Relaxed structures from a DFT study of Ta(HCl)(NH2)Cl adsorbed on N-terminated ε-TaN(10-11)

They can include metastable forms and reference structures, such as a clean host or a free molecule. Learned potentials proposed many of the starting structures, and made any amorphous part.

A slab (Cl2H3N49Ta49), relaxed in rev-vdW-DF2 with the first 56 atoms held:
103
Lattice="10.7408 0 0 0 10.4199 0 0 0 27.5" pbc="T T F"
N 3.712 1.023 6
N 9.083 3.628 6
N 3.712 6.233 6
N 9.083 8.838 6
Ta 5.541 0 6.553
Ta 0.17 2.605 6.553
Ta 5.541 5.21 6.553
Ta 0.17 7.815 6.553
Ta 2.224 0 6.961
N 7.594 0.559 6.961
Ta 7.594 2.605 6.961
N 2.224 3.164 6.961
Ta 2.224 5.21 6.961
N 7.594 5.769 6.961
Ta 7.594 7.815 6.961
N 2.224 8.374 6.961
Ta 9.648 0 7.369
Ta 4.277 2.605 7.369
Ta 9.648 5.21 7.369
Ta 4.277 7.815 7.369
N 0.735 1.023 7.922
N 6.106 3.628 7.922
N 0.735 6.233 7.922
N 6.106 8.838 7.922
N 5.292 1.023 8.447
N 10.662 3.628 8.447
N 5.292 6.233 8.447
N 10.662 8.838 8.447
Ta 7.12 0 9
Ta 1.75 2.605 9
Ta 7.12 5.21 9
Ta 1.75 7.815 9
Ta 3.803 0 9.408
N 9.174 0.559 9.408
Ta 9.174 2.605 9.408
N 3.803 3.164 9.408
Ta 3.803 5.21 9.408
N 9.174 5.769 9.408
Ta 9.174 7.815 9.408
N 3.803 8.374 9.408
Ta 0.486 0 9.816
Ta 5.857 2.605 9.816
Ta 0.486 5.21 9.816
Ta 5.857 7.815 9.816
N 2.315 1.023 10.369
N 7.685 3.628 10.369
N 2.315 6.233 10.369
N 7.685 8.838 10.369
N 6.872 1.023 10.894
N 1.501 3.628 10.894
N 6.872 6.233 10.894
N 1.501 8.838 10.894
Ta 8.7 0 11.447
Ta 3.33 2.605 11.447
Ta 8.7 5.21 11.447
Ta 3.33 7.815 11.447
N 0.022 0.57 11.808
Ta 5.382 10.412 11.838
Ta 0.012 2.603 11.854
N 5.386 3.158 11.858
Ta 5.39 5.197 11.856
N 0.013 5.769 11.867
Ta 0.015 7.813 11.868
N 5.378 8.374 11.856
Ta 7.456 2.621 12.278
Ta 2.065 5.215 12.268
Ta 7.436 7.803 12.257
Ta 2.08 10.405 12.262
N 3.922 1.018 12.795
N 9.268 3.633 12.819
N 3.896 6.231 12.791
N 9.258 8.839 12.795
N 8.415 1.006 13.288
N 3.041 3.606 13.343
N 8.419 6.2 13.37
N 3.01 8.784 13.357
Ta 10.355 0.032 13.855
Ta 5.005 2.599 13.947
Ta 10.37 5.198 13.943
Ta 4.953 7.837 13.919
N 1.656 0.571 14.297
Ta 1.498 2.583 14.257
N 7.006 3.199 14.328
Ta 6.844 5.207 14.265
N 1.629 5.862 14.318
Ta 1.401 7.881 14.328
N 6.96 8.363 14.269
Ta 7.001 10.382 14.412
Ta 3.766 0.026 14.607
Ta 3.713 5.245 14.591
Ta 8.997 7.87 14.643
Ta 9.072 2.487 14.706
N 0.032 3.559 15.14
N 5.402 0.962 15.181
N 5.348 6.187 15.16
N 10.656 8.957 15.336
Ta 9.182 10.295 16.317
N 8.91 1.943 16.829
Cl 8.441 8.013 17.147
H 7.955 2.107 17.18
H 9.571 2.437 17.441
H 10.339 8.752 18.52
Cl 10.724 9.988 18.713

A slab (Cl2H3N49Ta49), relaxed in rev-vdW-DF2 with the first 56 atoms held:
103
Lattice="10.7408 0 0 0 10.4199 0 0 0 27.5" pbc="T T F"
N 3.712 1.023 6
N 9.083 3.628 6
N 3.712 6.233 6
N 9.083 8.838 6
Ta 5.541 0 6.553
Ta 0.17 2.605 6.553
Ta 5.541 5.21 6.553
Ta 0.17 7.815 6.553
Ta 2.224 0 6.961
N 7.594 0.559 6.961
Ta 7.594 2.605 6.961
N 2.224 3.164 6.961
Ta 2.224 5.21 6.961
N 7.594 5.769 6.961
Ta 7.594 7.815 6.961
N 2.224 8.374 6.961
Ta 9.648 0 7.369
Ta 4.277 2.605 7.369
Ta 9.648 5.21 7.369
Ta 4.277 7.815 7.369
N 0.735 1.023 7.922
N 6.106 3.628 7.922
N 0.735 6.233 7.922
N 6.106 8.838 7.922
N 5.292 1.023 8.447
N 10.662 3.628 8.447
N 5.292 6.233 8.447
N 10.662 8.838 8.447
Ta 7.12 0 9
Ta 1.75 2.605 9
Ta 7.12 5.21 9
Ta 1.75 7.815 9
Ta 3.803 0 9.408
N 9.174 0.559 9.408
Ta 9.174 2.605 9.408
N 3.803 3.164 9.408
Ta 3.803 5.21 9.408
N 9.174 5.769 9.408
Ta 9.174 7.815 9.408
N 3.803 8.374 9.408
Ta 0.486 0 9.816
Ta 5.857 2.605 9.816
Ta 0.486 5.21 9.816
Ta 5.857 7.815 9.816
N 2.315 1.023 10.369
N 7.685 3.628 10.369
N 2.315 6.233 10.369
N 7.685 8.838 10.369
N 6.872 1.023 10.894
N 1.501 3.628 10.894
N 6.872 6.233 10.894
N 1.501 8.838 10.894
Ta 8.7 0 11.447
Ta 3.33 2.605 11.447
Ta 8.7 5.21 11.447
Ta 3.33 7.815 11.447
N 0.008 0.55 11.848
N 5.392 3.169 11.837
Ta 0.013 2.592 11.852
Ta 5.39 5.201 11.852
N 0.012 5.75 11.86
Ta 0.027 7.79 11.85
N 5.385 8.374 11.857
Ta 5.394 10.415 11.861
Ta 7.444 2.595 12.283
Ta 2.066 5.215 12.267
Ta 7.445 7.816 12.266
Ta 2.059 10.412 12.264
N 3.884 1.018 12.785
N 9.264 3.619 12.809
N 3.903 6.233 12.806
N 9.287 8.826 12.788
N 3.029 3.615 13.341
N 8.414 6.21 13.328
N 3.051 8.826 13.346
N 8.428 0.986 13.353
Ta 4.905 2.635 13.878
Ta 10.356 5.192 13.939
Ta 4.977 7.844 13.937
Ta 10.354 10.408 13.923
N 1.623 0.554 14.339
Ta 1.485 2.576 14.258
N 6.963 3.19 14.328
Ta 6.87 5.232 14.268
N 1.635 5.793 14.32
Ta 1.506 7.805 14.27
N 7.025 8.4 14.329
Ta 6.905 10.408 14.296
Ta 3.708 0.057 14.588
Ta 3.729 5.251 14.605
Ta 9.102 7.837 14.596
Ta 9.061 2.557 14.711
N 0.04 3.566 15.137
N 5.389 6.22 15.148
N 0.011 8.774 15.164
N 5.377 1.026 15.279
Ta 6.389 2.411 16.251
N 8.475 2.754 16.775
H 8.762 3.647 17.193
H 8.857 2 17.354
Cl 6.192 4.774 17.87
Cl 5.85 1.519 18.403
H 6.103 3.891 18.84

A slab (Cl2H3N49Ta49), relaxed in rev-vdW-DF2 with the first 56 atoms held:
103
Lattice="10.7408 0 0 0 10.4199 0 0 0 27.5" pbc="T T F"
N 3.712 1.023 6
N 9.083 3.628 6
N 3.712 6.233 6
N 9.083 8.838 6
Ta 5.541 0 6.553
Ta 0.17 2.605 6.553
Ta 5.541 5.21 6.553
Ta 0.17 7.815 6.553
Ta 2.224 0 6.961
N 7.594 0.559 6.961
Ta 7.594 2.605 6.961
N 2.224 3.164 6.961
Ta 2.224 5.21 6.961
N 7.594 5.769 6.961
Ta 7.594 7.815 6.961
N 2.224 8.374 6.961
Ta 9.648 0 7.369
Ta 4.277 2.605 7.369
Ta 9.648 5.21 7.369
Ta 4.277 7.815 7.369
N 0.735 1.023 7.922
N 6.106 3.628 7.922
N 0.735 6.233 7.922
N 6.106 8.838 7.922
N 5.292 1.023 8.447
N 10.662 3.628 8.447
N 5.292 6.233 8.447
N 10.662 8.838 8.447
Ta 7.12 0 9
Ta 1.75 2.605 9
Ta 7.12 5.21 9
Ta 1.75 7.815 9
Ta 3.803 0 9.408
N 9.174 0.559 9.408
Ta 9.174 2.605 9.408
N 3.803 3.164 9.408
Ta 3.803 5.21 9.408
N 9.174 5.769 9.408
Ta 9.174 7.815 9.408
N 3.803 8.374 9.408
Ta 0.486 0 9.816
Ta 5.857 2.605 9.816
Ta 0.486 5.21 9.816
Ta 5.857 7.815 9.816
N 2.315 1.023 10.369
N 7.685 3.628 10.369
N 2.315 6.233 10.369
N 7.685 8.838 10.369
N 6.872 1.023 10.894
N 1.501 3.628 10.894
N 6.872 6.233 10.894
N 1.501 8.838 10.894
Ta 8.7 0 11.447
Ta 3.33 2.605 11.447
Ta 8.7 5.21 11.447
Ta 3.33 7.815 11.447
N 0.017 0.549 11.843
N 5.387 3.185 11.817
Ta 0.023 7.793 11.846
Ta 0.012 2.595 11.859
Ta 5.379 5.216 11.852
N 0.017 5.754 11.865
N 5.384 8.377 11.869
Ta 5.396 10.415 11.875
Ta 7.436 2.606 12.256
Ta 2.072 5.215 12.274
Ta 7.436 7.815 12.269
Ta 2.079 10.417 12.262
N 3.907 1.027 12.82
N 9.263 3.625 12.803
N 3.89 6.24 12.82
N 9.275 8.822 12.78
N 8.434 0.982 13.302
N 8.414 6.212 13.332
N 3.032 3.608 13.353
N 3.048 8.822 13.368
Ta 4.953 2.622 13.888
Ta 10.346 5.196 13.946
Ta 4.979 7.817 13.948
Ta 10.342 10.41 13.902
N 6.967 3.219 14.234
N 1.595 0.578 14.283
Ta 1.475 2.579 14.278
Ta 6.872 5.204 14.259
N 1.606 5.8 14.3
Ta 1.49 7.804 14.266
N 7.007 8.418 14.33
Ta 6.938 0.022 14.36
Ta 9.06 2.541 14.629
Ta 9.089 7.852 14.594
Ta 3.646 0.025 14.659
Ta 3.708 5.198 14.666
N 10.698 3.532 15.16
N 5.38 6.166 15.156
N 0.005 8.794 15.155
N 5.411 1.022 15.354
H 7.946 1.223 15.641
Ta 4.465 2.312 16.512
N 3.2 0.579 16.758
Cl 2.806 4.17 16.853
H 2.197 0.651 16.96
H 3.602 10.343 17.44
Cl 6.24 3.247 17.665

A slab (Cl2H3N49Ta49), relaxed in rev-vdW-DF2 with the first 56 atoms held:
103
Lattice="10.7408 0 0 0 10.4199 0 0 0 27.5" pbc="T T F"
N 3.712 1.023 6
N 9.083 3.628 6
N 3.712 6.233 6
N 9.083 8.838 6
Ta 5.541 0 6.553
Ta 0.17 2.605 6.553
Ta 5.541 5.21 6.553
Ta 0.17 7.815 6.553
Ta 2.224 0 6.961
N 7.594 0.559 6.961
Ta 7.594 2.605 6.961
N 2.224 3.164 6.961
Ta 2.224 5.21 6.961
N 7.594 5.769 6.961
Ta 7.594 7.815 6.961
N 2.224 8.374 6.961
Ta 9.648 0 7.369
Ta 4.277 2.605 7.369
Ta 9.648 5.21 7.369
Ta 4.277 7.815 7.369
N 0.735 1.023 7.922
N 6.106 3.628 7.922
N 0.735 6.233 7.922
N 6.106 8.838 7.922
N 5.292 1.023 8.447
N 10.662 3.628 8.447
N 5.292 6.233 8.447
N 10.662 8.838 8.447
Ta 7.12 0 9
Ta 1.75 2.605 9
Ta 7.12 5.21 9
Ta 1.75 7.815 9
Ta 3.803 0 9.408
N 9.174 0.559 9.408
Ta 9.174 2.605 9.408
N 3.803 3.164 9.408
Ta 3.803 5.21 9.408
N 9.174 5.769 9.408
Ta 9.174 7.815 9.408
N 3.803 8.374 9.408
Ta 0.486 0 9.816
Ta 5.857 2.605 9.816
Ta 0.486 5.21 9.816
Ta 5.857 7.815 9.816
N 2.315 1.023 10.369
N 7.685 3.628 10.369
N 2.315 6.233 10.369
N 7.685 8.838 10.369
N 6.872 1.023 10.894
N 1.501 3.628 10.894
N 6.872 6.233 10.894
N 1.501 8.838 10.894
Ta 8.7 0 11.447
Ta 3.33 2.605 11.447
Ta 8.7 5.21 11.447
Ta 3.33 7.815 11.447
N 0.009 0.547 11.848
Ta 0.027 7.791 11.85
Ta 0.011 2.591 11.855
N 5.379 3.156 11.862
Ta 5.392 5.198 11.858
N 0.017 5.751 11.861
N 5.384 8.373 11.854
Ta 5.396 10.408 11.852
Ta 7.433 2.603 12.296
Ta 2.071 5.213 12.264
Ta 7.442 7.817 12.265
Ta 2.06 10.416 12.255
N 3.899 1.021 12.788
N 9.256 3.623 12.812
N 3.904 6.24 12.786
N 9.285 8.824 12.786
N 8.428 0.99 13.329
N 8.423 6.218 13.317
N 3.045 8.823 13.316
N 3.035 3.615 13.396
Ta 4.906 2.603 13.907
Ta 10.352 5.194 13.93
Ta 4.967 7.837 13.934
Ta 10.352 10.4 13.923
Ta 1.471 2.559 14.239
N 1.628 0.543 14.334
Ta 6.876 5.277 14.281
N 1.614 5.804 14.32
Ta 1.514 7.816 14.271
N 7.03 8.373 14.343
Ta 6.941 10.4 14.329
N 6.955 3.236 14.423
Ta 3.711 0.003 14.572
Ta 3.676 5.328 14.628
Ta 9.091 7.838 14.597
Ta 9.083 2.542 14.686
N 0.047 3.566 15.134
N 5.391 6.226 15.163
N 0.008 8.775 15.167
N 5.331 0.963 15.293
Ta 6.646 2.143 16.212
Cl 4.303 3.548 16.387
N 8.595 2.664 16.873
H 8.846 3.631 17.116
H 9.185 2.038 17.425
Cl 6.343 0.738 18.354
H 5.578 1.326 19.28

A slab (Cl2H3N49Ta49), relaxed in rev-vdW-DF2 with the first 56 atoms held:
103
Lattice="10.7408 0 0 0 10.4199 0 0 0 27.5" pbc="T T F"
N 3.712 1.023 6
N 9.083 3.628 6
N 3.712 6.233 6
N 9.083 8.838 6
Ta 5.541 0 6.553
Ta 0.17 2.605 6.553
Ta 5.541 5.21 6.553
Ta 0.17 7.815 6.553
Ta 2.224 0 6.961
N 7.594 0.559 6.961
Ta 7.594 2.605 6.961
N 2.224 3.164 6.961
Ta 2.224 5.21 6.961
N 7.594 5.769 6.961
Ta 7.594 7.815 6.961
N 2.224 8.374 6.961
Ta 9.648 0 7.369
Ta 4.277 2.605 7.369
Ta 9.648 5.21 7.369
Ta 4.277 7.815 7.369
N 0.735 1.023 7.922
N 6.106 3.628 7.922
N 0.735 6.233 7.922
N 6.106 8.838 7.922
N 5.292 1.023 8.447
N 10.662 3.628 8.447
N 5.292 6.233 8.447
N 10.662 8.838 8.447
Ta 7.12 0 9
Ta 1.75 2.605 9
Ta 7.12 5.21 9
Ta 1.75 7.815 9
Ta 3.803 0 9.408
N 9.174 0.559 9.408
Ta 9.174 2.605 9.408
N 3.803 3.164 9.408
Ta 3.803 5.21 9.408
N 9.174 5.769 9.408
Ta 9.174 7.815 9.408
N 3.803 8.374 9.408
Ta 0.486 0 9.816
Ta 5.857 2.605 9.816
Ta 0.486 5.21 9.816
Ta 5.857 7.815 9.816
N 2.315 1.023 10.369
N 7.685 3.628 10.369
N 2.315 6.233 10.369
N 7.685 8.838 10.369
N 6.872 1.023 10.894
N 1.501 3.628 10.894
N 6.872 6.233 10.894
N 1.501 8.838 10.894
Ta 8.7 0 11.447
Ta 3.33 2.605 11.447
Ta 8.7 5.21 11.447
Ta 3.33 7.815 11.447
N 5.391 3.173 11.841
Ta 0.027 7.789 11.85
N 0.012 0.551 11.851
Ta 0.013 2.592 11.855
Ta 5.392 5.209 11.862
N 0.01 5.752 11.857
N 5.383 8.373 11.859
Ta 5.401 10.411 11.855
Ta 7.444 2.598 12.278
Ta 2.062 5.21 12.264
Ta 7.437 7.816 12.276
Ta 2.065 10.415 12.262
N 3.903 1.032 12.779
N 9.264 3.63 12.791
N 3.896 6.237 12.806
N 9.283 8.822 12.784
N 8.411 0.964 13.326
N 3.036 3.62 13.334
N 8.406 6.197 13.338
N 3.046 8.822 13.345
Ta 4.915 2.684 13.895
Ta 10.358 5.188 13.931
Ta 4.984 7.857 13.937
Ta 10.357 10.406 13.928
N 1.641 0.577 14.322
Ta 1.493 2.587 14.276
N 6.997 3.19 14.339
Ta 6.851 5.259 14.328
N 1.62 5.788 14.32
Ta 1.501 7.804 14.269
N 7.05 8.338 14.378
Ta 6.987 10.4 14.432
Ta 3.742 0.079 14.565
Ta 9.102 2.535 14.637
Ta 3.714 5.254 14.604
Ta 9.093 7.836 14.588
N 0.002 3.547 15.169
N 5.337 6.244 15.173
N 0.011 8.786 15.162
N 5.304 1.117 15.295
Ta 6.681 2.242 16.186
N 7.199 0.183 16.667
H 8.133 10.389 17.022
Cl 7.35 4.419 17.181
H 6.507 10.044 17.184
Cl 5.49 2.224 18.71
H 5.962 3.459 18.658
